Relaxed structures from a DFT study of Sn on Ga's site at the threading mixed (a+c) dislocation in GaN (P63mc)

They can include metastable forms and reference structures, such as a clean host or a free molecule. Learned potentials proposed many of the starting structures, and made any amorphous part.

The defect in the dipole's cell (Ga335N336Sn, charge -1), relaxed in r2SCAN:
672
Lattice="19.2073 -19.3712 2.4399 18.9034 19.3712 -3.2153 0 0 10.3674" pbc="T T T"
N 13.839 11.94 -2.006
N 21.737 9.213 -1.759
N 17.029 11.965 -1.785
N 23.372 11.993 -1.772
N 20.221 11.974 -1.714
N 15.717 14.813 -1.681
N 18.847 14.756 -1.594
N 21.986 14.76 -1.6
Ga 28.054 7.449 -1.521
Ga 13.739 10.091 -1.466
Ga 26.469 10.163 -1.37
N 20.672 17.541 -1.39
N 17.505 17.573 -1.383
Ga 15.325 7.261 -1.338
Ga 26.622 4.722 -1.159
Ga 24.925 7.426 -1.21
Ga 16.936 10.097 -1.214
Ga 23.324 10.158 -1.166
Ga 15.42 12.932 -1.213
Ga 24.967 12.917 -1.168
Ga 18.567 7.339 -1.117
Ga 21.77 7.388 -1.08
Ga 20.146 10.126 -1.115
Ga 18.633 12.892 -1.066
Ga 21.815 12.907 -1.055
Ga 23.503 4.659 -0.962
Ga 28.581 2.091 -0.859
Ga 20.333 4.612 -0.92
Ga 17.287 15.69 -0.921
Ga 20.436 15.674 -0.889
Ga 25.415 1.946 -0.755
Ga 22.271 1.876 -0.673
Ga 19.12 18.455 -0.671
Ga 35.35 0.969 -0.609
Ga 32.196 1.235 -0.638
Ga 19.121 1.826 -0.643
N 32.575 4.776 -0.384
N 7.093 4.653 -0.263
Ga 12.847 0.542 -0.123
Ga 34.169 3.767 -0.121
N 10.367 4.582 -0.088
Ga 9.888 0.847 0.046
N 8.876 7.41 -0.04
Ga 3.586 0.926 0.076
Ga 6.746 0.92 0.059
N 10.55 10.222 0.147
N 29.561 4.801 0.242
Ga 16.774 -3.799 0.301
Ga 5.457 3.705 0.28
N 12.134 7.317 0.266
Ga 8.664 3.674 0.351
N 13.743 4.396 0.441
N 27.991 7.474 0.418
Ga 7.222 6.484 0.468
N 13.773 10.115 0.509
N 31.986 -4.64 0.599
Ga 11.936 3.579 0.581
N 15.353 7.254 0.634
N 26.423 10.186 0.574
N 12.206 -4.773 0.726
Ga 31.192 4.071 0.7
Ga 10.436 6.421 0.671
N 24.901 7.423 0.736
Ga 15.399 -6.591 0.824
N 26.594 4.699 0.782
N 18.581 7.322 0.846
N 16.951 10.102 0.752
N 20.142 10.131 0.842
N 23.299 10.169 0.784
N 15.435 12.944 0.767
N 24.92 12.95 0.78
N 10.655 -7.439 0.883
N 17.126 4.495 0.934
Ga 29.617 6.603 0.868
N 21.768 7.378 0.873
Ga 12.099 9.2 0.931
N 18.623 12.913 0.895
N 21.787 12.93 0.899
Ga 31.471 -6.374 0.969
N 20.354 4.582 1.039
N 23.51 4.636 0.988
N 17.257 15.731 1.042
N 33.529 -1.697 1.059
N 28.632 2.017 1.093
Ga 13.686 6.284 1.061
Ga 28.033 9.273 1.055
N 20.395 15.711 1.066
N 7.572 -7.387 1.243
Ga 13.846 -4.06 1.183
N 25.447 1.907 1.201
Ga 13.795 11.954 1.225
Ga 12.286 -6.585 1.333
N 9.242 -4.666 1.275
N 30.285 -0.526 1.339
N 32.238 1.312 1.302
N 15.992 1.645 1.345
N 19.143 1.783 1.315
N 22.297 1.845 1.283
Ga 26.512 6.537 1.295
Ga 15.32 9.135 1.258
Ga 24.898 9.25 1.344
N 19.084 18.498 1.284
Ga 33.328 -3.617 1.408
N 35.372 1.02 1.35
Ga 28.199 3.843 1.366
Ga 16.971 6.384 1.429
Ga 18.542 9.187 1.444
Ga 16.994 11.96 1.431
Ga 10.706 -9.243 1.495
N 6.195 -4.607 1.515
N 24.17 -0.903 1.545
N 27.268 -0.777 1.477
Ga 23.379 6.486 1.51
Ga 21.74 9.223 1.473
Ga 20.201 11.97 1.513
Ga 23.371 11.991 1.463
Ga 15.634 14.778 1.55
N 11.205 -1.984 1.567
N 21.032 -0.956 1.616
Ga 15.576 3.52 1.578
Ga 25.125 3.755 1.642
Ga 20.202 6.447 1.555
Ga 18.797 14.74 1.638
Ga 21.957 14.747 1.634
N 29.185 -3.439 1.721
N 8.074 -1.845 1.698
N 14.749 -1.363 1.696
N 17.872 -1.051 1.702
Ga 18.8 3.652 1.736
Ga 21.988 3.704 1.744
Ga 9.182 -6.504 1.785
N 26.094 -3.652 1.841
N 4.925 -1.826 1.786
Ga 35.168 -0.868 1.787
N 12.825 0.574 1.806
N 34.148 3.852 1.814
Ga 17.475 17.539 1.844
Ga 20.641 17.518 1.839
Ga 10.843 -3.822 1.855
N 22.953 -3.703 1.875
Ga 32.101 -0.641 1.855
Ga 27.106 1.078 1.903
N 19.83 -3.747 1.984
N 3.614 0.95 2.031
N 6.771 0.947 2.013
N 9.902 0.889 1.997
Ga 20.778 0.916 2.042
Ga 23.933 0.965 1.981
Ga 30.341 1.424 1.954
N 23.081 -14.72 2.136
N 24.801 -6.462 2.115
Ga 7.792 -3.704 2.149
Ga 28.943 -1.634 2.132
Ga 17.648 0.836 2.088
Ga 33.846 1.993 2.122
N 19.909 -14.723 2.2
N 23.269 -9.229 2.244
N 21.608 -6.491 2.154
N 16.75 -3.881 2.236
Ga 25.813 -1.773 2.249
Ga 14.647 0.582 2.246
N 5.483 3.728 2.237
N 21.635 -11.982 2.269
N 24.837 -11.962 2.257
N 20.092 -9.253 2.345
N 26.495 -9.19 2.314
N 28.066 -6.402 2.26
Ga 4.675 -3.687 2.283
Ga 22.665 -1.833 2.317
N 8.695 3.708 2.314
N 16.787 -14.667 2.386
N 18.479 -11.976 2.429
N 18.465 -6.542 2.352
Ga 19.52 -1.881 2.406
Ga 12.875 -1.394 2.405
Ga 9.715 -0.997 2.396
N 7.244 6.5 2.428
Ga 27.831 -4.463 2.545
Ga 16.372 -2.036 2.52
Ga 3.377 -0.916 2.52
Ga 6.541 -0.923 2.472
N 11.964 3.604 2.537
N 31.076 3.772 2.514
Ga 19.625 -18.45 2.552
N 16.94 -9.263 2.61
Ga 21.444 -4.625 2.644
Ga 24.586 -4.581 2.575
N 10.471 6.438 2.638
Ga 21.488 -15.681 2.738
N 15.342 -11.942 2.747
Ga 11.565 1.708 2.727
Ga 8.394 1.828 2.743
Ga 5.227 1.86 2.732
Ga 18.345 -15.681 2.847
Ga 23.231 -7.37 2.807
N 15.34 -6.563 2.762
Ga 18.364 -4.688 2.834
Ga 2.061 1.851 2.756
N 29.554 6.545 2.805
Ga 20.069 -12.922 2.943
Ga 23.233 -12.901 2.858
Ga 21.7 -10.154 2.927
Ga 24.883 -10.113 2.904
Ga 20.081 -7.415 2.928
Ga 26.45 -7.303 2.857
N 31.448 -6.387 2.935
Ga 32.682 4.68 2.861
N 12.131 9.199 2.904
N 13.795 -9.243 3.005
N 13.725 -3.776 3
Ga 7.11 4.628 2.959
N 13.743 6.296 3.038
N 27.983 9.245 2.996
Ga 18.555 -10.17 3.11
Ga 28.098 -10.091 3.053
Ga 10.367 4.542 3.125
Ga 16.943 -12.897 3.176
N 12.214 -11.897 3.19
Ga 16.967 -7.447 3.223
Ga 29.703 -7.253 3.205
N 26.457 6.495 3.238
Ga 8.86 7.399 3.175
N 15.348 9.142 3.226
N 13.797 12.002 3.186
N 12.223 -6.527 3.272
Ga 15.311 -4.727 3.32
N 28.102 3.754 3.304
N 24.87 9.235 3.289
Ga 15.419 -10.151 3.441
N 10.649 -9.207 3.436
N 33.334 -3.534 3.36
N 16.997 6.369 3.393
N 18.557 9.184 3.404
N 21.735 9.214 3.425
Ga 10.503 10.22 3.357
N 17.015 11.974 3.397
N 23.368 11.994 3.412
N 15.537 3.521 3.525
Ga 29.706 4.746 3.486
N 20.194 6.425 3.511
N 23.347 6.456 3.459
Ga 12.088 7.304 3.475
N 20.214 11.978 3.47
N 15.608 14.816 3.508
Ga 13.839 -12.812 3.588
N 25.062 3.704 3.588
N 18.806 14.761 3.595
N 21.972 14.761 3.586
Ga 13.845 -7.45 3.666
N 9.121 -6.461 3.728
Ga 31.849 -4.663 3.749
N 35.146 -0.821 3.743
N 18.765 3.62 3.694
N 21.941 3.664 3.697
Ga 13.77 4.42 3.673
Ga 28.053 7.449 3.662
Ga 13.721 10.125 3.73
N 10.745 -3.736 3.789
N 32.094 -0.617 3.797
Ga 15.319 7.273 3.848
Ga 26.468 10.163 3.814
N 20.664 17.54 3.794
N 17.488 17.568 3.801
Ga 12.276 -10.113 3.864
N 23.872 0.915 3.937
N 27.048 1.025 3.86
N 30.283 1.334 3.894
Ga 12.357 -4.729 3.972
N 17.601 0.792 4.037
N 20.725 0.867 3.995
Ga 26.623 4.72 4.024
Ga 24.925 7.426 3.974
Ga 16.931 10.103 3.972
Ga 23.322 10.158 4.018
Ga 15.406 12.926 3.99
Ga 24.965 12.917 4.016
Ga 10.722 -7.419 4.128
N 7.724 -3.653 4.094
N 28.887 -1.675 4.099
N 33.845 2.071 4.073
Ga 17.087 4.549 4.148
Ga 18.565 7.342 4.067
Ga 21.77 7.389 4.104
Ga 20.144 10.128 4.07
Ga 18.624 12.893 4.122
Ga 21.811 12.907 4.13
N 4.621 -3.645 4.233
N 25.759 -1.825 4.207
N 14.608 0.552 4.178
Ga 23.504 4.657 4.221
N 22.608 -1.886 4.27
Ga 33.505 -1.74 4.286
N 12.82 -1.322 4.34
Ga 28.588 2.088 4.327
Ga 20.333 4.613 4.264
Ga 17.231 15.69 4.271
Ga 20.415 15.674 4.297
N 19.465 -1.938 4.36
N 6.485 -0.875 4.427
N 9.657 -0.944 4.355
Ga 25.422 1.939 4.428
N 19.652 -18.417 4.508
Ga 7.597 -7.388 4.485
Ga 9.272 -4.692 4.52
N 24.54 -4.631 4.53
N 27.755 -4.565 4.516
N 16.368 -2.116 4.469
N 3.33 -0.874 4.473
Ga 32.199 1.229 4.541
Ga 19.122 1.827 4.541
Ga 22.275 1.874 4.511
Ga 19.11 18.452 4.514
N 21.385 -4.672 4.593
Ga 30.297 -0.533 4.596
Ga 35.349 0.965 4.574
Ga 15.974 1.721 4.568
N 21.507 -15.657 4.692
Ga 27.263 -0.747 4.71
N 11.503 1.792 4.684
N 2.016 1.892 4.709
N 5.185 1.9 4.686
N 8.356 1.876 4.699
N 18.353 -15.648 4.796
N 23.242 -12.886 4.812
N 23.2 -7.393 4.763
N 26.441 -7.335 4.824
N 18.281 -4.749 4.777
Ga 6.185 -4.621 4.752
Ga 11.153 -2.071 4.802
Ga 21.017 -0.919 4.845
Ga 24.16 -0.873 4.778
N 32.577 4.778 4.799
N 20.062 -12.906 4.892
N 21.682 -10.155 4.878
N 24.886 -10.115 4.863
N 20.03 -7.438 4.875
Ga 8.043 -1.879 4.926
Ga 14.723 -1.282 4.934
Ga 17.857 -0.991 4.925
N 7.093 4.652 4.921
N 28.123 -10.096 5.021
Ga 4.895 -1.848 5.015
N 16.916 -12.872 5.117
N 18.518 -10.171 5.054
Ga 22.943 -3.672 5.106
Ga 26.089 -3.621 5.063
Ga 29.07 -3.339 5.133
Ga 12.847 0.542 5.06
Ga 34.17 3.765 5.062
N 10.366 4.583 5.096
N 8.874 7.409 5.143
N 16.895 -7.479 5.165
N 29.743 -7.262 5.178
Ga 19.823 -3.708 5.219
Ga 9.889 0.848 5.229
Ga 6.746 0.92 5.243
Ga 18.104 -17.512 5.262
Ga 24.784 -6.428 5.342
N 15.189 -4.819 5.256
Ga 3.587 0.926 5.26
N 10.543 10.215 5.331
Ga 19.96 -14.759 5.435
Ga 23.116 -14.745 5.365
N 15.363 -10.166 5.382
Ga 21.608 -6.463 5.385
N 29.561 4.805 5.424
N 12.134 7.319 5.449
N 13.774 -12.845 5.527
Ga 21.665 -11.991 5.502
Ga 24.846 -11.966 5.483
Ga 23.275 -9.213 5.473
Ga 26.48 -9.174 5.534
Ga 28.025 -6.356 5.483
Ga 16.775 -3.799 5.485
Ga 5.457 3.705 5.463
Ga 8.665 3.674 5.535
Ga 16.861 -14.721 5.626
Ga 20.119 -9.244 5.582
N 13.768 -7.485 5.605
Ga 18.488 -6.514 5.593
N 31.646 -4.492 5.587
N 13.743 4.398 5.625
N 27.991 7.475 5.602
Ga 18.53 -11.995 5.668
Ga 7.221 6.483 5.652
N 13.762 10.14 5.695
N 12.213 -10.14 5.802
Ga 11.936 3.58 5.765
N 15.349 7.262 5.817
N 26.422 10.187 5.758
Ga 16.988 -9.273 5.852
N 12.206 -4.774 5.909
Ga 31.193 4.078 5.881
Ga 10.436 6.422 5.854
N 24.9 7.425 5.919
N 16.948 10.108 5.936
Ga 15.41 -11.979 5.989
Ga 15.398 -6.591 6.008
N 26.592 4.703 5.965
N 18.579 7.325 6.029
N 20.139 10.133 6.026
N 23.298 10.17 5.968
N 15.425 12.952 5.956
N 24.919 12.95 5.964
N 10.655 -7.439 6.067
Ga 31.365 -6.32 6.103
N 17.124 4.497 6.117
Ga 29.617 6.605 6.052
N 21.767 7.379 6.056
Ga 12.101 9.204 6.114
N 18.617 12.913 6.08
N 21.784 12.931 6.083
Ga 13.852 -9.275 6.249
N 33.501 -1.691 6.239
N 20.353 4.584 6.222
N 23.508 4.638 6.17
Ga 13.686 6.287 6.244
Ga 28.033 9.274 6.239
N 17.222 15.729 6.222
N 20.384 15.711 6.249
N 28.63 2.025 6.276
Ga 12.284 -11.938 6.433
N 7.571 -7.387 6.427
Ga 13.846 -4.06 6.366
N 25.441 1.914 6.381
Ga 15.311 9.15 6.437
Ga 13.752 12.017 6.395
Ga 12.286 -6.586 6.516
N 9.24 -4.666 6.459
Ga 33.187 -3.601 6.547
N 30.275 -0.516 6.521
N 35.367 1.017 6.533
N 32.236 1.32 6.483
N 15.992 1.646 6.528
N 19.142 1.784 6.498
N 22.295 1.847 6.466
Ga 28.197 3.85 6.549
Ga 26.512 6.539 6.479
Ga 24.897 9.251 6.527
N 19.079 18.497 6.467
N 27.254 -0.759 6.646
Ga 16.969 6.388 6.611
Ga 18.538 9.19 6.628
Ga 16.983 11.968 6.618
Ga 23.369 11.992 6.647
Ga 10.706 -9.243 6.679
N 6.189 -4.606 6.699
N 24.167 -0.901 6.729
Ga 20.201 6.449 6.739
Ga 23.378 6.488 6.694
Ga 21.739 9.225 6.656
Ga 20.196 11.973 6.698
Ga 15.557 14.79 6.73
N 11.204 -1.984 6.751
N 21.031 -0.955 6.799
Ga 15.577 3.521 6.762
Ga 25.122 3.76 6.825
Ga 18.775 14.744 6.816
Ga 21.95 14.748 6.816
N 8.073 -1.846 6.882
N 14.749 -1.363 6.879
N 17.871 -1.051 6.885
Ga 18.799 3.653 6.919
Ga 21.986 3.706 6.927
Ga 9.181 -6.505 6.969
Ga 10.842 -3.822 7.038
N 26.079 -3.652 7.013
N 29.103 -3.386 6.953
N 4.921 -1.827 6.97
Ga 35.153 -0.871 6.971
Ga 32.09 -0.623 7.046
N 12.825 0.573 6.99
N 34.148 3.852 6.997
Ga 17.468 17.535 7.024
Ga 20.637 17.518 7.021
N 22.948 -3.702 7.057
Ga 27.097 1.091 7.084
Ga 30.34 1.444 7.139
N 18.062 -17.461 7.216
N 19.829 -3.746 7.167
N 3.612 0.949 7.215
N 6.77 0.946 7.197
N 9.901 0.888 7.18
Ga 20.777 0.917 7.226
Ga 23.931 0.967 7.164
N 23.081 -14.72 7.32
N 21.607 -6.491 7.338
N 24.798 -6.461 7.301
Ga 7.789 -3.705 7.333
Ga 17.647 0.836 7.271
Ga 33.845 1.995 7.306
N 19.909 -14.724 7.384
N 24.837 -11.962 7.441
N 23.268 -9.229 7.427
N 28.058 -6.394 7.448
N 16.75 -3.881 7.42
Ga 25.809 -1.769 7.43
Ga 28.916 -1.576 7.352
Ga 14.646 0.582 7.429
N 5.483 3.728 7.421
N 21.635 -11.983 7.453
N 20.091 -9.254 7.529
N 26.494 -9.19 7.496
N 18.465 -6.542 7.536
Ga 4.667 -3.687 7.467
Ga 22.662 -1.832 7.5
N 8.694 3.707 7.497
N 16.787 -14.668 7.57
N 18.478 -11.976 7.613
Ga 19.519 -1.881 7.59
Ga 12.874 -1.395 7.589
Ga 9.714 -0.997 7.58
N 7.245 6.5 7.612
Ga 19.627 -18.449 7.737
Ga 16.372 -2.036 7.703
Ga 3.372 -0.917 7.704
Ga 6.539 -0.923 7.656
N 11.964 3.602 7.721
N 31.074 3.774 7.694
N 16.94 -9.262 7.793
Ga 21.441 -4.624 7.828
Ga 24.576 -4.579 7.762
Ga 27.786 -4.466 7.763
N 10.47 6.436 7.821
Ga 21.488 -15.681 7.922
N 15.343 -11.942 7.931
N 15.34 -6.563 7.946
Ga 11.564 1.707 7.91
Ga 2.058 1.85 7.939
Ga 8.393 1.827 7.927
Ga 5.226 1.859 7.915
Ga 18.345 -15.682 8.031
Ga 23.233 -12.901 8.042
Ga 23.229 -7.371 7.993
Ga 26.448 -7.304 8.045
Ga 18.363 -4.688 8.018
Ga 32.682 4.679 8.045
N 29.554 6.545 7.989
Ga 20.069 -12.922 8.127
Ga 21.699 -10.154 8.111
Ga 24.882 -10.113 8.088
Ga 20.081 -7.415 8.112
N 31.418 -6.348 8.066
Ga 7.11 4.628 8.142
N 12.133 9.189 8.088
Ga 28.095 -10.093 8.24
N 13.795 -9.243 8.189
N 13.725 -3.776 8.184
N 13.744 6.291 8.222
N 27.984 9.246 8.179
Ga 18.554 -10.171 8.294
Ga 10.366 4.54 8.308
Ga 16.943 -12.897 8.359
N 12.215 -11.896 8.374
Ga 16.967 -7.447 8.406
Ga 29.716 -7.258 8.381
N 26.457 6.497 8.422
Ga 8.862 7.401 8.359
N 15.364 9.12 8.406
N 12.223 -6.527 8.456
Ga 15.311 -4.726 8.503
N 33.269 -3.508 8.519
N 28.101 3.759 8.487
N 24.871 9.235 8.473
Ga 10.511 10.228 8.538
Ga 15.419 -10.151 8.625
N 10.649 -9.206 8.62
N 17.002 6.361 8.576
N 23.346 6.458 8.643
N 18.562 9.18 8.588
N 15.537 3.519 8.709
Ga 29.706 4.746 8.671
N 20.195 6.424 8.695
Ga 12.086 7.298 8.657
Ga 13.84 -12.811 8.772
Ga 13.845 -7.45 8.849
N 25.059 3.71 8.77
N 9.121 -6.461 8.912
N 35.146 -0.813 8.926
N 18.766 3.619 8.877
N 21.94 3.665 8.881
Ga 13.769 4.417 8.856
Ga 12.276 -10.112 9.047
Sn 31.351 -4.31 9.046
N 10.745 -3.736 8.973
N 32.085 -0.609 8.988
N 27.033 1.041 9.042
N 23.867 0.919 9.12
N 30.282 1.349 9.08
Ga 12.357 -4.728 9.156
N 17.599 0.792 9.221
N 20.723 0.867 9.179
Ga 10.722 -7.419 9.312
N 7.723 -3.654 9.278
N 28.834 -1.608 9.291
N 33.844 2.073 9.257
Ga 17.089 4.545 9.332
N 4.617 -3.645 9.416
N 25.744 -1.819 9.388
N 14.608 0.551 9.362
N 19.462 -1.938 9.543
N 22.601 -1.885 9.453
Ga 33.507 -1.729 9.466
N 12.82 -1.322 9.524
N 9.656 -0.944 9.539
N 6.484 -0.875 9.611
N 19.648 -18.42 9.693
Ga 7.597 -7.387 9.668
Ga 9.271 -4.692 9.703
N 24.526 -4.627 9.716
N 27.695 -4.555 9.718
N 16.367 -2.117 9.652
N 3.328 -0.874 9.657
N 21.379 -4.672 9.777
Ga 30.28 -0.52 9.782
Ga 15.973 1.721 9.751
N 21.506 -15.658 9.876
N 23.202 -7.393 9.947
Ga 6.183 -4.621 9.936
Ga 27.239 -0.73 9.903
N 11.502 1.791 9.867
N 2.015 1.892 9.893
N 5.185 1.9 9.87
N 8.355 1.876 9.883
N 18.352 -15.649 9.98
N 23.242 -12.887 9.996
N 24.887 -10.115 10.047
N 26.445 -7.337 10.01
N 18.279 -4.749 9.961
Ga 11.152 -2.071 9.985
Ga 21.013 -0.918 10.029
Ga 24.151 -0.871 9.959
N 20.062 -12.906 10.076
N 21.683 -10.155 10.062
N 20.03 -7.439 10.059
Ga 8.042 -1.879 10.109
Ga 14.722 -1.282 10.118
Ga 17.855 -0.991 10.109
N 18.518 -10.171 10.238
N 28.127 -10.094 10.207
Ga 29.142 -3.369 10.197
Ga 4.893 -1.848 10.198
N 16.916 -12.872 10.301
N 16.894 -7.479 10.349
Ga 22.936 -3.671 10.29
Ga 26.077 -3.614 10.256
Ga 18.1 -17.514 10.445
N 29.772 -7.249 10.364
N 15.188 -4.819 10.44
Ga 19.82 -3.708 10.403
Ga 23.115 -14.745 10.549
Ga 24.787 -6.424 10.523
Ga 19.959 -14.76 10.618
N 15.363 -10.167 10.566
Ga 21.609 -6.463 10.569
N 13.774 -12.846 10.711
Ga 21.666 -11.991 10.686
Ga 24.847 -11.966 10.666
Ga 23.276 -9.213 10.657
Ga 26.482 -9.173 10.719
Ga 28.035 -6.345 10.659
Ga 16.861 -14.721 10.81
Ga 20.119 -9.244 10.766
N 13.768 -7.485 10.789
Ga 18.487 -6.514 10.776
Ga 18.53 -11.995 10.852
N 12.213 -10.14 10.986
Ga 16.988 -9.274 11.035
Ga 15.41 -11.98 11.172
Ga 13.852 -9.275 11.433
Ga 12.284 -11.938 11.617
N 18.062 -17.459 12.4
